Relaxed structures: Fm-3m VN(100) on Fm-3m SnTe(100)

5 cells of VN(100) on 2 of SnTe(100), with [031] along [001]; the film is strained by −2.2% and −2.2% in the plane and +1.5% along its normal. The learned potential PET-MAD placed the film on the substrate, for up to three pairs of terminations. DFT then relaxed up to 6 Å on each side of the interface, with the rest of the substrate held and the rest of the film rigid, and the same atoms of each slab alone.

The interface (30 N, 14 Sn, 14 Te and 30 V atoms), relaxed in r2SCAN+rVV10:
88
Lattice="4.4811 4.4811 0 -4.4811 4.4811 0 0 0 46.08" pbc="T T F"
Te 2.231 2.232 6.821
Te 2.231 6.713 6.821
Sn 0 0.02 6.925
Sn 0 4.501 6.925
Sn 2.232 2.244 9.843
Sn 2.232 6.725 9.843
Te -0.016 4.472 9.909
Te 4.465 4.472 9.909
Sn 0 0 13.142
Te -2.241 2.241 13.142
Te 2.24 2.24 13.142
Sn 0 4.481 13.142
Te 0 0 16.311
Sn -2.24 2.24 16.311
Sn 2.24 2.24 16.311
Te 0 4.481 16.311
Sn 0 0 19.48
Te -2.241 2.241 19.48
Te 2.24 2.24 19.48
Sn 0 4.481 19.48
Te 0.044 4.419 22.701
Te -4.423 4.531 22.735
Sn -2.079 6.727 22.703
Sn 2.209 6.701 22.694
Te -2.006 6.72 25.733
Sn -4.358 4.538 25.822
Sn 0.086 4.462 25.767
Te 2.144 6.699 25.763
N 2.435 4.434 28.644
N 1.499 1.755 28.728
N -1.12 2.697 28.691
N -0.233 5.378 28.65
N 0.65 8.043 28.712
V -0.301 0.861 28.912
V 0.64 3.599 28.907
V 1.618 6.271 28.876
V -1.188 7.092 28.889
V -2.018 4.483 28.956
V -1.181 2.616 30.747
V 2.45 4.518 30.717
V -0.314 5.368 30.729
V 0.624 8.036 30.731
V 1.61 1.762 30.762
N -0.219 0.885 30.892
N 0.639 3.567 30.859
N -2.053 4.42 30.925
N 1.496 6.243 30.894
N -1.152 7.189 30.902
N 1.533 1.774 32.941
N -1.138 2.657 32.93
N 2.43 4.467 32.917
N -0.264 5.369 32.922
N 0.647 8.038 32.94
V -0.246 0.847 33.119
V 0.644 3.585 33.111
V -2.037 4.441 33.116
V 1.538 6.253 33.116
V -1.161 7.17 33.12
N -0.25 0.875 35.068
V 1.542 1.772 35.068
V -1.147 2.668 35.068
N 0.646 3.564 35.068
N -2.043 4.46 35.068
V 2.438 4.46 35.068
V -0.251 5.356 35.068
N 1.542 6.253 35.068
N -1.147 7.149 35.068
V 0.646 8.045 35.068
N 1.545 1.769 37.118
N -1.144 2.665 37.118
N 2.441 4.457 37.118
N -0.248 5.354 37.118
N 0.649 8.042 37.118
V -0.249 0.873 37.265
V 0.647 3.562 37.265
V -2.042 4.458 37.265
V 1.543 6.251 37.265
V -1.145 7.147 37.265
V 1.541 1.77 39.068
V -1.148 2.666 39.068
V 2.437 4.459 39.068
V -0.252 5.355 39.068
V 0.645 8.043 39.068
N -0.248 0.874 39.343
N 0.648 3.563 39.343
N -2.04 4.459 39.343
N 1.545 6.252 39.343
N -1.144 7.148 39.343

The strained slab of Fm-3m VN(100) alone (30 N and 30 V atoms), relaxed in r2SCAN+rVV10:
60
Lattice="4.4811 4.4811 0 -4.4811 4.4811 0 0 0 24" pbc="T T F"
N 2.771 4.408 6.59
N 0.03 5.285 6.632
N -2.671 6.211 6.571
N 0.934 7.95 6.638
N -0.858 2.63 6.692
V 0.076 0.813 6.904
V 0.981 3.535 6.912
V -1.802 4.44 6.922
V 1.84 6.144 6.925
V -0.886 7.068 6.897
V -0.897 2.564 8.719
V -3.509 3.57 8.715
V 2.666 4.436 8.71
V 0.086 5.298 8.73
V -2.638 6.141 8.709
N -0.858 7.116 8.829
N 0.017 0.811 8.867
N 0.921 3.462 8.861
N -1.7 4.4 8.888
N 1.801 6.229 8.904
N -0.851 2.613 10.912
N 2.716 4.414 10.891
N 0.044 5.3 10.906
N -2.648 6.177 10.883
N 0.913 8.001 10.9
V 0.018 0.83 11.09
V 0.957 3.488 11.085
V -1.742 4.379 11.091
V 1.821 6.244 11.097
V -0.884 7.088 11.086
N 0.023 0.819 13.038
V -0.873 2.611 13.038
N 0.919 3.507 13.038
N -1.769 4.404 13.038
V 2.712 4.404 13.038
V 0.023 5.3 13.038
V -2.666 6.196 13.038
N 1.815 6.196 13.038
N -0.873 7.092 13.038
V 0.919 7.989 13.038
N -0.87 2.608 15.089
N 2.714 4.401 15.089
N 0.026 5.297 15.089
N -2.663 6.193 15.089
N 0.922 7.986 15.089
V 0.024 0.817 15.235
V 0.921 3.506 15.235
V -1.768 4.402 15.235
V 1.817 6.194 15.235
V -0.872 7.09 15.235
V -0.874 2.61 17.039
V 2.71 4.402 17.039
V 0.022 5.298 17.039
V -2.667 6.194 17.039
V 0.918 7.987 17.039
N 0.026 0.818 17.314
N 0.922 3.507 17.314
N -1.767 4.403 17.314
N 1.818 6.195 17.314
N -0.871 7.091 17.314
